Relaxed structures from a DFT study of the C vacancy at the Si core of the basal 30° Shockley partial in SiC (P63mc)

They can include metastable forms and reference structures, such as a clean host or a free molecule. Learned potentials proposed many of the starting structures, and made any amorphous part.

The defect in the perfect supercell (C447Si448, charge +1, net moment 1 μB), relaxed in r2SCAN:
895
Lattice="18.6574 -20.1532 -1.5388 18.6574 20.1532 1.5388 0 0 12.3107" pbc="T T T"
Si 17.767 -17.63 -0.011
C 17.773 -15.742 -0.004
Si 15.992 -15.114 -0.003
Si 21.327 -15.107 -0.006
C 15.993 -13.228 -0.002
C 21.324 -13.223 -0.003
Si 14.215 -12.595 -0.001
Si 19.546 -12.592 -0.004
Si 24.878 -12.592 -0.003
C 14.215 -10.702 -0.001
C 19.546 -10.7 -0.002
C 24.877 -10.7 -0.002
Si 10.661 -10.078 0
Si 15.991 -10.076 -0.001
Si 21.323 -10.074 -0.002
Si 26.654 -10.076 -0.001
C 10.66 -8.189 0
C 15.991 -8.189 -0.001
C 21.322 -8.188 -0.001
C 26.653 -8.188 0.001
Si 7.106 -7.559 0.001
Si 12.437 -7.558 0
Si 17.768 -7.557 -0.001
Si 23.099 -7.556 -0.001
Si 28.43 -7.558 0.002
C 7.103 -5.662 0.001
C 12.436 -5.663 -0.001
C 17.768 -5.663 -0.001
C 23.099 -5.662 0
C 28.43 -5.663 0.003
Si 5.328 -5.04 0
Si 10.659 -5.04 -0.001
Si 15.991 -5.039 -0.001
Si 21.322 -5.038 0
Si 26.653 -5.039 0.002
Si 31.982 -5.042 0.006
C 10.657 -3.151 -0.001
C 15.99 -3.151 -0.001
C 21.323 -3.151 0
C 26.655 -3.151 0.002
C 31.986 -3.152 0.006
C 5.32 -3.148 0.001
Si 3.546 -2.522 -0.002
Si 8.882 -2.52 -0.002
Si 14.214 -2.52 -0.001
Si 19.545 -2.52 0
Si 24.877 -2.519 0.001
Si 30.207 -2.521 0.004
C 3.548 -0.626 -0.025
C 8.88 -0.624 -0.003
C 14.213 -0.625 -0.001
C 19.546 -0.625 0
C 24.879 -0.625 0.001
C 30.214 -0.625 0.003
C 35.599 -0.618 0.031
Si 15.992 -0.002 -0.001
Si 21.323 -0.002 0
Si 26.655 -0.001 0.001
Si 31.989 0 0.004
C 18.677 -18.312 1.503
Si 20.443 -17.629 1.532
C 15.106 -15.743 1.535
C 20.434 -15.741 1.531
Si 18.66 -15.112 1.532
C 13.328 -13.229 1.538
C 18.658 -13.228 1.535
C 23.989 -13.224 1.536
Si 16.881 -12.595 1.536
Si 22.213 -12.591 1.536
C 11.55 -10.702 1.539
C 16.881 -10.702 1.537
C 22.211 -10.699 1.537
Si 13.327 -10.078 1.538
Si 18.657 -10.076 1.537
Si 23.989 -10.075 1.537
C 7.994 -8.188 1.54
C 13.326 -8.19 1.538
C 18.657 -8.189 1.538
C 23.988 -8.188 1.538
C 29.318 -8.189 1.541
Si 9.772 -7.558 1.539
Si 15.103 -7.558 1.538
Si 20.434 -7.556 1.538
Si 25.765 -7.557 1.539
C 9.769 -5.662 1.538
C 15.102 -5.663 1.538
C 20.434 -5.663 1.538
C 25.765 -5.663 1.54
C 31.096 -5.665 1.544
Si 7.993 -5.039 1.538
Si 13.325 -5.04 1.538
Si 18.657 -5.039 1.538
Si 23.988 -5.039 1.54
Si 29.318 -5.041 1.542
C 13.324 -3.151 1.538
C 18.657 -3.151 1.538
C 23.989 -3.15 1.54
C 29.32 -3.151 1.542
C 7.989 -3.149 1.537
Si 6.214 -2.519 1.537
Si 11.548 -2.52 1.537
Si 16.88 -2.52 1.538
Si 22.211 -2.519 1.539
Si 27.542 -2.52 1.541
Si 32.871 -2.524 1.544
C 6.21 -0.623 1.531
C 11.547 -0.625 1.536
C 16.88 -0.626 1.538
C 22.212 -0.625 1.539
C 27.546 -0.625 1.54
C 32.885 -0.627 1.54
Si 7.995 0.001 1.534
Si 13.326 -0.002 1.537
Si 18.657 -0.002 1.539
Si 23.989 -0.001 1.54
Si 29.321 -0.001 1.54
Si 34.655 0.003 1.541
Si 2.679 0.068 1.466
C 2.669 1.924 1.522
C 7.994 1.889 1.534
C 13.325 1.887 1.538
C 18.657 1.887 1.539
C 23.99 1.887 1.54
C 29.322 1.887 1.54
C 34.656 1.886 1.537
Si 4.459 2.537 1.53
Si 9.774 2.52 1.536
Si 15.103 2.517 1.538
Si 20.435 2.517 1.539
Si 25.766 2.518 1.54
Si 31.096 2.519 1.539
C 4.446 4.423 1.532
C 9.772 4.413 1.537
C 15.103 4.412 1.539
C 20.434 4.412 1.54
C 25.766 4.413 1.539
C 31.098 4.413 1.538
Si 7.998 5.04 1.536
Si 13.327 5.036 1.538
Si 18.657 5.035 1.54
Si 23.988 5.036 1.54
Si 29.319 5.037 1.539
C 7.996 6.927 1.537
C 13.326 6.925 1.539
C 18.657 6.924 1.541
C 23.989 6.925 1.54
C 29.32 6.926 1.539
Si 11.55 7.556 1.539
Si 16.88 7.554 1.54
Si 22.212 7.554 1.54
Si 27.542 7.557 1.54
C 16.88 9.45 1.542
C 11.55 9.451 1.54
C 22.211 9.45 1.541
C 27.542 9.452 1.54
Si 13.326 10.073 1.541
Si 18.657 10.07 1.542
Si 23.988 10.074 1.541
C 13.326 11.963 1.542
C 18.657 11.962 1.544
C 23.986 11.965 1.542
Si 15.102 12.591 1.544
Si 20.433 12.589 1.543
C 15.103 14.488 1.546
C 20.433 14.491 1.543
Si 18.659 15.105 1.554
C 18.661 17.021 1.561
Si 16.886 17.637 1.555
C 3.497 -0.618 3.038
Si 17.772 -17.652 3.07
C 17.776 -15.756 3.064
Si 15.994 -15.12 3.072
Si 21.325 -15.112 3.073
C 15.995 -13.232 3.075
C 21.323 -13.227 3.073
Si 14.216 -12.598 3.076
Si 19.547 -12.594 3.074
Si 24.878 -12.593 3.075
C 14.216 -10.704 3.077
C 19.546 -10.701 3.075
C 24.877 -10.7 3.076
Si 10.661 -10.078 3.077
Si 15.992 -10.077 3.076
Si 21.323 -10.075 3.075
Si 26.654 -10.076 3.077
C 10.66 -8.189 3.077
C 15.991 -8.19 3.076
C 21.322 -8.188 3.076
C 26.653 -8.188 3.078
Si 7.106 -7.558 3.078
Si 12.437 -7.558 3.077
Si 17.768 -7.557 3.076
Si 23.099 -7.556 3.077
Si 28.43 -7.558 3.08
C 7.102 -5.66 3.077
C 12.435 -5.663 3.077
C 17.768 -5.663 3.077
C 23.1 -5.662 3.078
C 28.431 -5.663 3.081
Si 5.326 -5.038 3.08
Si 10.659 -5.04 3.077
Si 15.991 -5.039 3.077
Si 21.322 -5.039 3.077
Si 26.653 -5.039 3.08
Si 31.982 -5.044 3.083
C 10.657 -3.15 3.076
C 15.99 -3.151 3.077
C 21.323 -3.15 3.078
C 26.655 -3.151 3.08
C 31.985 -3.153 3.083
C 5.318 -3.144 3.076
Si 3.542 -2.516 3.079
Si 8.881 -2.52 3.075
Si 14.214 -2.52 3.077
Si 19.546 -2.52 3.077
Si 24.877 -2.519 3.079
Si 30.206 -2.521 3.081
C 8.879 -0.624 3.073
C 14.213 -0.625 3.076
C 19.546 -0.625 3.077
C 24.879 -0.625 3.079
C 30.213 -0.626 3.079
C 35.539 -0.65 3.074
Si 5.316 0.008 3.056
Si 10.66 -0.001 3.075
Si 15.992 -0.002 3.077
Si 21.323 -0.002 3.078
Si 26.655 -0.001 3.079
Si 31.987 -0.002 3.079
C 5.325 1.891 3.068
C 10.659 1.887 3.075
C 15.991 1.886 3.077
C 21.324 1.887 3.078
C 26.656 1.887 3.079
C 31.988 1.885 3.077
Si 7.11 2.522 3.073
Si 12.438 2.518 3.076
Si 17.769 2.517 3.078
Si 23.1 2.518 3.079
Si 28.431 2.518 3.079
Si 33.76 2.519 3.075
C 7.107 4.415 3.074
C 12.437 4.412 3.077
C 17.769 4.412 3.079
C 23.1 4.413 3.079
C 28.432 4.413 3.078
Si 5.334 5.044 3.075
Si 10.662 5.037 3.076
Si 15.992 5.035 3.078
Si 21.323 5.035 3.079
Si 26.654 5.037 3.078
Si 31.983 5.037 3.076
C 10.661 6.925 3.077
C 15.992 6.924 3.079
C 21.323 6.925 3.079
C 26.654 6.925 3.078
Si 8.886 7.558 3.076
Si 14.215 7.554 3.079
Si 19.546 7.553 3.08
Si 24.877 7.556 3.079
Si 30.207 7.557 3.078
C 14.214 9.45 3.08
C 19.546 9.449 3.081
C 8.884 9.452 3.077
C 24.876 9.452 3.079
Si 10.661 10.075 3.078
Si 15.991 10.07 3.081
Si 21.323 10.071 3.08
Si 26.653 10.075 3.079
C 15.991 11.961 3.082
C 21.321 11.962 3.081
Si 12.437 12.593 3.081
Si 17.766 12.585 3.083
Si 23.097 12.593 3.08
C 17.767 14.483 3.087
C 23.092 14.496 3.08
Si 15.988 15.105 3.084
Si 21.312 15.105 3.083
C 15.993 16.997 3.085
C 21.306 17.02 3.085
Si 19.506 17.562 3.152
C 18.662 -18.273 4.607
Si 20.438 -17.632 4.61
C 15.108 -15.743 4.612
C 20.436 -15.741 4.61
Si 18.66 -15.118 4.609
C 13.328 -13.229 4.615
C 18.658 -13.231 4.61
C 23.989 -13.226 4.613
Si 16.881 -12.596 4.613
Si 22.213 -12.593 4.612
C 11.55 -10.702 4.616
C 16.881 -10.703 4.614
C 22.211 -10.7 4.614
Si 13.327 -10.078 4.615
Si 18.657 -10.076 4.614
Si 23.989 -10.075 4.615
C 7.994 -8.188 4.616
C 13.326 -8.19 4.615
C 18.657 -8.189 4.615
C 23.988 -8.188 4.616
C 29.318 -8.189 4.619
Si 9.772 -7.558 4.616
Si 15.103 -7.558 4.615
Si 20.434 -7.556 4.615
Si 25.765 -7.557 4.617
C 9.769 -5.662 4.615
C 15.102 -5.663 4.615
C 20.434 -5.663 4.616
C 25.765 -5.663 4.618
C 31.096 -5.665 4.622
Si 7.993 -5.039 4.616
Si 13.325 -5.04 4.615
Si 18.656 -5.039 4.616
Si 23.988 -5.039 4.617
Si 29.318 -5.041 4.62
C 13.324 -3.151 4.615
C 18.657 -3.151 4.616
C 23.989 -3.15 4.617
C 29.32 -3.151 4.62
C 7.989 -3.149 4.614
Si 6.213 -2.519 4.613
Si 11.548 -2.52 4.615
Si 16.88 -2.52 4.616
Si 22.211 -2.519 4.617
Si 27.542 -2.52 4.619
Si 32.866 -2.527 4.625
C 0.894 -0.649 4.614
C 6.199 -0.623 4.6
C 11.546 -0.625 4.613
C 16.88 -0.626 4.616
C 22.213 -0.625 4.617
C 27.546 -0.625 4.618
C 32.877 -0.63 4.618
Si 2.662 0.004 4.608
Si 7.989 0 4.607
Si 13.326 -0.002 4.615
Si 18.657 -0.002 4.616
Si 23.99 -0.001 4.617
Si 29.321 -0.002 4.618
Si 34.647 -0.005 4.629
C 2.664 1.887 4.607
C 7.992 1.888 4.611
C 13.325 1.887 4.615
C 18.657 1.887 4.617
C 23.99 1.887 4.617
C 29.322 1.886 4.617
C 34.655 1.879 4.611
Si 4.444 2.524 4.611
Si 9.773 2.519 4.613
Si 15.103 2.517 4.616
Si 20.435 2.517 4.617
Si 25.766 2.518 4.618
Si 31.096 2.518 4.617
C 4.442 4.415 4.611
C 9.772 4.413 4.614
C 15.103 4.412 4.617
C 20.435 4.412 4.617
C 25.766 4.413 4.617
C 31.098 4.412 4.615
Si 7.998 5.039 4.614
Si 13.327 5.035 4.616
Si 18.657 5.035 4.617
Si 23.988 5.036 4.617
Si 29.319 5.037 4.617
C 7.996 6.927 4.614
C 13.326 6.924 4.617
C 18.657 6.924 4.618
C 23.989 6.925 4.618
C 29.32 6.925 4.616
Si 11.55 7.556 4.616
Si 16.88 7.553 4.618
Si 22.212 7.554 4.618
Si 27.542 7.556 4.617
C 16.88 9.448 4.62
C 11.549 9.451 4.617
C 22.211 9.45 4.619
C 27.542 9.451 4.617
Si 13.326 10.072 4.619
Si 18.657 10.069 4.62
Si 23.988 10.074 4.618
C 13.326 11.962 4.62
C 18.655 11.96 4.623
C 23.986 11.965 4.618
Si 15.101 12.588 4.622
Si 20.434 12.585 4.622
C 15.103 14.486 4.624
C 20.431 14.484 4.623
Si 18.647 15.074 4.638
Si 16.863 17.605 4.635
C 18.63 16.956 4.668
Si 18.636 20.105 4.654
Si 17.769 -17.632 6.147
C 17.772 -15.741 6.148
Si 21.326 -15.111 6.149
Si 19.547 -12.594 6.15
C 3.55 -0.626 6.141
C 8.876 -0.625 6.147
Si 5.329 0.001 6.147
C 5.329 1.889 6.148
Si 15.993 -15.115 6.151
C 15.993 -13.228 6.153
C 21.323 -13.225 6.15
Si 14.215 -12.596 6.154
Si 24.878 -12.593 6.152
C 14.215 -10.702 6.154
C 19.546 -10.701 6.152
C 24.877 -10.7 6.153
Si 10.661 -10.078 6.155
Si 15.991 -10.077 6.153
Si 21.323 -10.075 6.152
Si 26.654 -10.076 6.155
C 10.66 -8.189 6.155
C 15.991 -8.189 6.154
C 21.322 -8.188 6.154
C 26.654 -8.188 6.156
Si 7.107 -7.559 6.156
Si 12.437 -7.558 6.154
Si 17.768 -7.557 6.154
Si 23.099 -7.556 6.155
Si 28.43 -7.558 6.158
C 7.105 -5.663 6.155
C 12.436 -5.663 6.154
C 17.768 -5.663 6.154
C 23.099 -5.662 6.156
C 28.431 -5.663 6.159
Si 5.33 -5.042 6.157
Si 10.659 -5.04 6.154
Si 15.991 -5.039 6.154
Si 21.322 -5.039 6.155
Si 26.653 -5.039 6.157
Si 31.981 -5.043 6.163
C 5.327 -3.151 6.154
C 10.657 -3.151 6.153
C 15.99 -3.151 6.154
C 21.323 -3.15 6.155
C 26.655 -3.15 6.158
C 31.983 -3.153 6.164
Si 3.554 -2.523 6.156
Si 8.881 -2.52 6.152
Si 14.213 -2.52 6.154
Si 19.545 -2.52 6.155
Si 24.877 -2.519 6.157
Si 30.206 -2.521 6.16
C 14.213 -0.626 6.154
C 19.546 -0.625 6.155
C 24.88 -0.625 6.156
C 30.212 -0.626 6.158
C 35.539 -0.632 6.16
Si 10.658 -0.001 6.151
Si 15.991 -0.002 6.154
Si 21.323 -0.002 6.156
Si 26.656 -0.001 6.157
Si 31.985 -0.002 6.16
Si 37.307 -0.004 6.161
C 10.659 1.887 6.152
C 15.991 1.886 6.155
C 21.324 1.887 6.156
C 26.656 1.887 6.157
C 31.989 1.885 6.155
Si 7.109 2.521 6.151
Si 12.438 2.518 6.154
Si 17.769 2.517 6.155
Si 23.1 2.518 6.156
Si 28.432 2.518 6.157
Si 33.763 2.518 6.154
C 7.107 4.414 6.152
C 12.437 4.412 6.155
C 17.769 4.412 6.156
C 23.101 4.412 6.156
C 28.432 4.412 6.156
Si 5.333 5.041 6.151
Si 10.662 5.037 6.154
Si 15.992 5.035 6.156
Si 21.323 5.035 6.156
Si 26.654 5.036 6.156
Si 31.985 5.037 6.154
C 10.661 6.925 6.154
C 15.992 6.924 6.157
C 21.323 6.924 6.157
C 26.654 6.925 6.156
Si 8.886 7.558 6.154
Si 14.214 7.554 6.156
Si 19.546 7.553 6.157
Si 24.877 7.556 6.156
Si 30.207 7.557 6.155
C 14.213 9.448 6.158
C 19.546 9.449 6.159
C 8.884 9.452 6.155
C 24.876 9.452 6.157
Si 10.661 10.075 6.156
Si 15.99 10.068 6.159
Si 21.323 10.07 6.159
Si 26.653 10.075 6.156
C 15.988 11.957 6.161
C 21.322 11.961 6.16
Si 12.437 12.593 6.159
Si 17.764 12.579 6.167
Si 23.099 12.591 6.158
C 17.761 14.471 6.175
C 23.097 14.489 6.157
Si 15.986 15.1 6.168
Si 21.323 15.105 6.161
C 15.984 16.992 6.171
C 21.319 16.998 6.158
Si 19.543 17.605 6.181
Si 18.656 -20.147 7.685
C 18.662 -18.263 7.687
Si 20.439 -17.626 7.682
C 15.106 -15.74 7.691
C 20.436 -15.735 7.687
Si 18.66 -15.108 7.685
C 13.328 -13.228 7.693
C 18.658 -13.224 7.689
C 23.989 -13.224 7.69
Si 16.88 -12.593 7.691
Si 22.213 -12.59 7.689
C 11.549 -10.702 7.694
C 16.88 -10.701 7.692
C 22.211 -10.699 7.691
Si 13.326 -10.077 7.693
Si 18.657 -10.075 7.691
Si 23.989 -10.075 7.692
C 7.995 -8.189 7.695
C 13.326 -8.189 7.693
C 18.657 -8.188 7.692
C 23.988 -8.187 7.693
C 29.319 -8.189 7.697
Si 9.772 -7.559 7.694
Si 15.102 -7.557 7.693
Si 20.434 -7.556 7.693
Si 25.765 -7.557 7.695
C 9.771 -5.663 7.693
C 15.102 -5.663 7.693
C 20.434 -5.663 7.694
C 25.765 -5.662 7.696
C 31.096 -5.664 7.701
Si 7.995 -5.041 7.694
Si 13.325 -5.04 7.693
Si 18.656 -5.039 7.693
Si 23.988 -5.039 7.695
Si 29.318 -5.04 7.699
C 7.993 -3.151 7.692
C 13.324 -3.151 7.693
C 18.656 -3.151 7.694
C 23.989 -3.15 7.695
C 29.321 -3.151 7.699
Si 6.219 -2.52 7.692
Si 11.547 -2.52 7.692
Si 16.879 -2.52 7.693
Si 22.211 -2.519 7.694
Si 27.542 -2.52 7.697
Si 32.872 -2.523 7.702
C 0.892 -0.629 7.691
C 6.217 -0.625 7.685
C 11.545 -0.625 7.69
C 16.88 -0.626 7.693
C 22.213 -0.625 7.694
C 27.547 -0.625 7.697
C 32.878 -0.627 7.699
Si 2.668 0.001 7.682
Si 7.996 0 7.688
Si 13.325 -0.002 7.692
Si 18.657 -0.002 7.694
Si 23.989 -0.001 7.695
Si 29.323 -0.001 7.698
Si 34.649 -0.002 7.7
C 2.667 1.888 7.685
C 7.995 1.888 7.689
C 13.325 1.887 7.692
C 18.657 1.887 7.694
C 23.99 1.887 7.695
C 29.323 1.887 7.696
C 34.654 1.885 7.692
Si 4.446 2.523 7.687
Si 9.774 2.519 7.691
Si 15.103 2.517 7.693
Si 20.434 2.517 7.695
Si 25.766 2.518 7.695
Si 31.098 2.518 7.695
C 4.443 4.415 7.689
C 9.773 4.413 7.692
C 15.103 4.412 7.694
C 20.435 4.412 7.695
C 25.766 4.413 7.695
C 31.099 4.412 7.693
Si 7.998 5.039 7.691
Si 13.327 5.035 7.694
Si 18.657 5.035 7.695
Si 23.989 5.036 7.695
Si 29.319 5.037 7.694
C 7.996 6.927 7.692
C 13.326 6.924 7.695
C 18.657 6.924 7.696
C 23.989 6.925 7.695
C 29.32 6.925 7.694
Si 11.55 7.556 7.694
Si 16.88 7.553 7.696
Si 22.212 7.554 7.696
Si 27.542 7.556 7.694
C 16.88 9.448 7.698
C 22.211 9.45 7.697
C 11.549 9.451 7.695
C 27.542 9.451 7.694
Si 13.326 10.072 7.697
Si 18.657 10.068 7.699
Si 23.988 10.073 7.696
C 13.325 11.962 7.699
C 18.657 11.958 7.703
C 23.987 11.963 7.696
Si 15.101 12.589 7.701
Si 20.433 12.588 7.699
C 15.101 14.485 7.705
C 20.432 14.486 7.699
Si 18.654 15.1 7.707
C 18.653 16.993 7.713
Si 16.877 17.624 7.706
Si 17.766 -17.617 9.214
C 17.77 -15.731 9.224
Si 15.991 -15.11 9.229
Si 21.328 -15.103 9.223
C 15.992 -13.225 9.23
C 21.324 -13.221 9.227
Si 14.214 -12.594 9.231
Si 19.546 -12.591 9.228
Si 24.878 -12.592 9.229
C 14.215 -10.701 9.232
C 19.546 -10.699 9.23
C 24.877 -10.699 9.231
Si 10.661 -10.078 9.233
Si 15.991 -10.076 9.231
Si 21.323 -10.074 9.23
Si 26.654 -10.076 9.232
C 10.66 -8.189 9.233
C 15.991 -8.189 9.232
C 21.322 -8.188 9.232
C 26.653 -8.188 9.234
Si 7.107 -7.559 9.234
Si 12.437 -7.558 9.232
Si 17.768 -7.557 9.232
Si 23.1 -7.556 9.232
Si 28.43 -7.558 9.235
C 7.106 -5.663 9.233
C 12.436 -5.663 9.232
C 17.768 -5.663 9.232
C 23.1 -5.662 9.233
C 28.43 -5.663 9.237
Si 5.331 -5.042 9.233
Si 10.66 -5.04 9.232
Si 15.991 -5.039 9.232
Si 21.322 -5.039 9.233
Si 26.653 -5.039 9.235
Si 31.984 -5.041 9.24
C 5.329 -3.151 9.232
C 10.658 -3.151 9.232
C 15.99 -3.151 9.232
C 21.323 -3.15 9.233
C 26.655 -3.15 9.235
C 31.988 -3.15 9.242
Si 3.556 -2.522 9.231
Si 8.882 -2.52 9.231
Si 14.213 -2.52 9.232
Si 19.545 -2.52 9.233
Si 24.877 -2.519 9.234
Si 30.209 -2.52 9.239
C 3.558 -0.624 9.217
C 8.881 -0.625 9.228
C 14.213 -0.626 9.231
C 19.546 -0.625 9.233
C 24.879 -0.625 9.234
C 30.217 -0.625 9.239
C 35.547 -0.625 9.239
Si 5.335 0.002 9.222
Si 10.661 -0.001 9.23
Si 15.991 -0.002 9.232
Si 21.323 -0.002 9.233
Si 26.655 -0.001 9.235
Si 31.993 -0.001 9.24
C 5.332 1.889 9.225
C 10.66 1.887 9.23
C 15.991 1.886 9.232
C 21.324 1.887 9.233
C 26.656 1.887 9.234
C 31.99 1.886 9.235
Si 7.111 2.522 9.227
Si 12.438 2.518 9.231
Si 17.769 2.517 9.233
Si 23.1 2.518 9.234
Si 28.432 2.519 9.234
Si 33.762 2.52 9.231
C 7.108 4.415 9.229
C 12.438 4.412 9.232
C 17.769 4.412 9.234
C 23.101 4.413 9.234
C 28.432 4.413 9.233
Si 5.334 5.043 9.227
Si 10.662 5.037 9.231
Si 15.992 5.035 9.234
Si 21.323 5.035 9.234
Si 26.654 5.037 9.233
Si 31.984 5.038 9.232
C 10.661 6.926 9.232
C 15.992 6.924 9.235
C 21.323 6.924 9.235
C 26.654 6.925 9.233
Si 8.886 7.558 9.231
Si 14.215 7.554 9.234
Si 19.546 7.553 9.236
Si 24.877 7.556 9.234
Si 30.207 7.557 9.232
C 14.215 9.45 9.235
C 19.546 9.449 9.238
C 8.884 9.452 9.232
C 24.876 9.451 9.235
Si 10.661 10.075 9.234
Si 15.991 10.071 9.237
Si 21.323 10.071 9.236
Si 26.653 10.074 9.234
C 15.991 11.962 9.239
C 21.322 11.962 9.237
Si 12.437 12.593 9.238
Si 17.767 12.589 9.241
Si 23.099 12.592 9.235
C 17.768 14.486 9.246
C 23.098 14.489 9.234
Si 15.99 15.108 9.243
Si 21.323 15.109 9.236
C 15.993 17 9.245
C 21.322 17.001 9.235
Si 19.547 17.627 9.245
Si 18.711 -20.084 10.724
Si 2.679 0.01 10.745
C 18.667 -18.228 10.758
Si 20.444 -17.602 10.751
C 15.107 -15.74 10.769
C 20.439 -15.723 10.761
Si 18.659 -15.107 10.765
C 13.328 -13.228 10.771
C 18.657 -13.224 10.768
C 23.989 -13.223 10.768
Si 16.88 -12.592 10.769
Si 22.213 -12.591 10.768
C 11.55 -10.702 10.772
C 16.88 -10.7 10.77
C 22.211 -10.699 10.769
Si 13.326 -10.077 10.771
Si 18.657 -10.075 10.77
Si 23.989 -10.075 10.77
C 7.994 -8.189 10.773
C 13.326 -8.189 10.771
C 18.657 -8.188 10.77
C 23.988 -8.188 10.771
C 29.319 -8.189 10.774
Si 9.772 -7.558 10.772
Si 15.103 -7.557 10.771
Si 20.434 -7.556 10.771
Si 25.765 -7.557 10.773
C 9.77 -5.663 10.772
C 15.102 -5.663 10.771
C 20.434 -5.662 10.771
C 25.765 -5.663 10.774
C 31.096 -5.664 10.777
Si 7.994 -5.04 10.772
Si 13.325 -5.04 10.771
Si 18.656 -5.039 10.771
Si 23.988 -5.038 10.773
Si 29.318 -5.04 10.776
C 7.991 -3.15 10.771
C 13.324 -3.151 10.771
C 18.656 -3.151 10.771
C 23.989 -3.15 10.773
C 29.321 -3.151 10.776
Si 6.216 -2.52 10.77
Si 11.548 -2.52 10.77
Si 16.879 -2.52 10.771
Si 22.211 -2.519 10.772
Si 27.542 -2.52 10.774
Si 32.876 -2.521 10.781
C 0.91 -0.626 10.763
C 6.215 -0.624 10.765
C 11.547 -0.625 10.769
C 16.879 -0.626 10.771
C 22.212 -0.625 10.772
C 27.546 -0.625 10.774
C 32.895 -0.624 10.785
Si 7.998 0.001 10.767
Si 13.326 -0.002 10.77
Si 18.657 -0.002 10.771
Si 23.989 -0.001 10.773
Si 29.322 -0.001 10.775
Si 34.672 0.007 10.778
C 2.669 1.895 10.761
C 7.995 1.888 10.767
C 13.325 1.887 10.771
C 18.657 1.887 10.772
C 23.99 1.887 10.773
C 29.322 1.887 10.773
C 34.658 1.89 10.772
Si 4.449 2.528 10.761
Si 9.775 2.52 10.769
Si 15.103 2.517 10.771
Si 20.434 2.517 10.772
Si 25.766 2.518 10.773
Si 31.097 2.519 10.773
C 4.444 4.419 10.766
C 9.773 4.414 10.77
C 15.103 4.412 10.772
C 20.434 4.412 10.773
C 25.766 4.413 10.773
C 31.098 4.413 10.771
Si 7.999 5.04 10.768
Si 13.327 5.036 10.772
Si 18.657 5.035 10.773
Si 23.988 5.036 10.773
Si 29.319 5.037 10.772
C 7.996 6.927 10.769
C 13.326 6.925 10.773
C 18.657 6.924 10.774
C 23.989 6.925 10.773
C 29.32 6.926 10.772
Si 11.55 7.556 10.772
Si 16.881 7.554 10.774
Si 22.212 7.554 10.774
Si 27.542 7.557 10.772
C 16.881 9.45 10.775
C 11.55 9.451 10.773
C 22.211 9.45 10.775
C 27.541 9.452 10.773
Si 13.327 10.074 10.774
Si 18.657 10.071 10.776
Si 23.988 10.073 10.774
C 13.327 11.964 10.776
C 18.657 11.963 10.779
C 23.987 11.964 10.774
Si 15.103 12.593 10.778
Si 20.434 12.591 10.776
C 15.105 14.49 10.782
C 20.434 14.489 10.776
Si 18.658 15.11 10.781
C 18.66 17.002 10.788
Si 16.882 17.631 10.782
Si 5.34 0.007 12.303
Si 10.661 -0.001 12.308
C 5.331 1.892 12.303
C 10.66 1.887 12.308
C 15.991 1.886 12.31
C 21.323 1.887 12.311
C 26.656 1.887 12.312
C 31.989 1.887 12.312
Si 7.113 2.523 12.304
Si 12.438 2.518 12.309
Si 17.769 2.517 12.311
Si 23.1 2.518 12.311
Si 28.431 2.519 12.312
Si 33.761 2.522 12.309
C 7.108 4.416 12.306
C 12.438 4.413 12.31
C 17.769 4.412 12.312
C 23.1 4.413 12.312
C 28.432 4.413 12.311
Si 5.336 5.046 12.303
Si 10.662 5.037 12.309
Si 15.992 5.035 12.311
Si 21.323 5.035 12.312
Si 26.654 5.037 12.311
Si 31.984 5.039 12.31
C 10.661 6.926 12.31
C 15.992 6.924 12.312
C 21.323 6.925 12.312
C 26.654 6.926 12.311
Si 8.886 7.558 12.309
Si 14.215 7.555 12.312
Si 19.546 7.553 12.313
Si 24.877 7.556 12.312
Si 30.207 7.557 12.31
C 19.546 9.45 12.314
C 8.884 9.452 12.31
C 14.215 9.451 12.313
C 24.876 9.452 12.313
Si 10.661 10.075 12.312
Si 15.992 10.072 12.314
Si 21.323 10.072 12.313
Si 26.653 10.075 12.312
C 15.993 11.964 12.316
C 21.322 11.964 12.315
Si 12.437 12.593 12.314
Si 17.769 12.592 12.318
Si 23.099 12.592 12.312
C 17.771 14.494 12.323
C 23.098 14.49 12.312
Si 15.992 15.113 12.321
Si 21.323 15.109 12.312
C 15.999 17.008 12.325
C 21.322 17.002 12.313
Si 19.552 17.631 12.321
